Relaxed surfaces of Ag2CdSiSSe3 (P1)

Miller indices refer to the conventional cell with roughly a = 5.9 Å, b = 5.9 Å, c = 7.0 Å, alpha = 65.1°, beta = 65.1°, gamma = 90.0°. A slab's termination, or an adsorbate's site, needn't be the most stable one. Unless it was free, the lattice is the bulk crystal's, which may come from another functional.

A (101) slab (6 Ag, 3 Cd, 3 S, 9 Se and 3 Si atoms), relaxed in r2SCAN with the first 10 atoms held:
24
Lattice="5.908 0 0 -2.9235 6.3188 0 0 0 29.4654" pbc="T T F"
Se 1.298 5.348 11.669
Ag 3.2 3.559 12.498
Se 1.346 1.681 13.353
Ag -0.268 5.778 13.758
S -1.336 3.717 14.673
Si -0.043 2.069 15.125
Se 4.527 0.265 15.572
Cd 2.918 4.488 16.491
Se 1.245 2.499 16.967
Ag 3.147 0.71 17.797
Se 0.882 4.474 7.74
Ag 2.94 5.706 8.31
Ag 2.52 2.81 8.826
S 1.757 0.442 9.432
Si 0.023 4.985 9.799
Se -1.309 3.168 10.3
Cd -0.036 1.035 11.278
Se -1.569 5.123 18.595
Ag 0.141 3.253 19.386
S 4.766 1.089 19.695
Si 3.045 5.741 20.423
Cd 2.765 1.736 21.057
Se 1.699 4.092 21.235
Se -1.606 6.271 22.175

A (101) slab (12 Ag, 6 Cd, 6 S, 18 Se and 6 Si atoms), relaxed in r2SCAN with the first 22 atoms held:
48
Lattice="6.9623 0 0 -2.0007 10.7238 0 0 0 30.2952" pbc="T T F"
Se -0.173 1.938 11.669
Se 2.308 7.3 11.669
Ag 4.367 0.964 12.498
Ag -0.115 6.325 12.498
Se 3.441 3.434 13.353
Se -1.041 8.796 13.353
Ag 0.875 3.179 13.758
Ag 3.356 8.541 13.758
S -0.547 5.014 14.673
S 1.934 10.376 14.673
Si 4.376 4.533 15.125
Si -0.105 9.895 15.125
Se 0.821 1.142 15.572
Se 3.301 6.504 15.572
Cd 5.328 0.829 16.491
Cd 0.847 6.191 16.491
Se 4.226 3.183 16.967
Se -0.256 8.544 16.967
Ag 1.803 2.208 17.797
Ag 4.284 7.57 17.797
Se 0.878 4.679 18.652
Se 3.358 10.041 18.652
Se 5.955 2.689 7.831
Se 1.697 7.725 7.844
Ag 6.256 0.302 8.336
Ag 3.713 2.002 8.947
Ag -0.546 7.26 8.883
S 1.969 3.773 9.259
S 4.563 8.932 9.418
Si 2.437 8.544 9.723
Si -0.027 3.312 9.784
Se 1.401 10.555 10.345
Se 5.805 5.232 10.395
Cd 3.26 4.923 11.068
Cd -1.094 10.319 11.133
Ag 5.343 4.026 19.171
Ag 0.904 9.263 19.235
S 1.517 0.667 19.771
S 3.841 6.048 19.799
Si 6.426 0.446 20.362
Si 1.846 5.564 20.486
Cd 2.905 2.353 20.973
Cd 4.982 7.727 21.112
Se 5.493 2.34 21.179
Se 0.628 7.42 21.18
Ag 2.299 9.093 21.869
Se 1.875 4.287 22.3
Se 4.578 9.947 22.343

A (011) slab (6 Ag, 3 Cd, 3 S, 9 Se and 3 Si atoms), relaxed in r2SCAN with the first 10 atoms held:
24
Lattice="6.016 0 0 2.9665 6.2987 0 0 0 29.5312" pbc="T T F"
Ag 5.881 5.583 11.891
Se 1.153 1.201 12.42
Cd 2.944 3.071 12.935
S 7.709 5.2 13.665
Si 5.91 0.606 14.237
Se 4.521 2.294 14.901
Ag 5.918 4.472 15.243
Se 1.301 0.109 15.973
Ag 2.863 2.051 17.111
Se 7.117 3.967 17.64
Se 4.164 4.795 7.216
S 1.738 2.592 8.285
Cd 2.652 0.252 8.365
Si 2.955 4.19 8.98
Se 7.662 5.922 9.835
Ag 6.059 1.853 9.877
Se 4.321 3.638 10.789
Cd 2.876 5.865 18.095
S 4.67 1.713 18.886
Si 5.87 3.394 19.474
Se 4.666 5.297 20.042
Ag 2.644 1.505 20.217
Ag 2.724 4.233 21.122
Se 6.787 2.764 21.471

A (100) slab (6 Ag, 3 Cd, 3 S, 9 Se and 3 Si atoms), relaxed in r2SCAN with the first 10 atoms held:
24
Lattice="5.908 0 0 -2.9764 6.3335 0 0 0 29.1997" pbc="T T F"
Ag 0.215 2.933 11.428
S 1.587 4.839 12.486
Cd 2.91 0.448 12.838
Se 4.27 2.619 13.467
Si 2.88 4.314 14.113
Se -1.739 6.091 14.762
Ag -0.329 1.741 15.547
Se 1.542 3.7 15.867
Ag 0.163 5.805 16.714
S 4.511 1.377 17.772
S 1.652 2.043 7.227
Se 1.297 6.219 8.024
Cd 0.286 3.835 8.221
Si 2.854 1.479 8.815
Se 4.106 3.257 9.657
Ag 2.517 5.333 10.11
Se 1.567 0.803 10.635
Cd 2.9 3.348 18.041
Se -1.715 5.566 18.711
Si -0.111 0.921 19.419
Se 1.092 2.827 19.96
Ag 0.144 5.269 20.399
Ag 2.987 1.712 21.088
Se 4.995 0.313 21.48

A (010) slab (6 Ag, 3 Cd, 3 S, 9 Se and 3 Si atoms), relaxed in r2SCAN with the first 10 atoms held:
24
Lattice="6.016 0 0 3.0185 6.3026 0 0 0 29.0121" pbc="T T F"
Se 4.594 5.295 11.379
Ag 2.936 3.329 12.417
S 4.763 1.645 13.093
Ag 5.991 6.233 13.374
Se 7.19 3.965 14.3
Si 5.931 2.126 14.825
Se 1.322 0.411 15.386
Cd 2.965 4.586 16.137
Se 4.542 2.522 16.595
Ag 2.884 0.556 17.633
S 5.082 4.438 7.675
Ag 3.144 5.775 8.057
Ag 3.324 2.987 8.633
Se 4.161 0.526 9.098
Si 5.939 4.923 9.564
Se 7.333 3.206 10.178
Cd 6.005 1.054 11.002
S 7.693 5.139 18.248
Ag 5.776 3.583 18.748
Se 1.017 1.235 19.342
Si 2.808 5.681 20.034
Cd 3.164 1.732 20.723
Se 4.252 4.089 20.767
Se 7.521 6.128 21.773
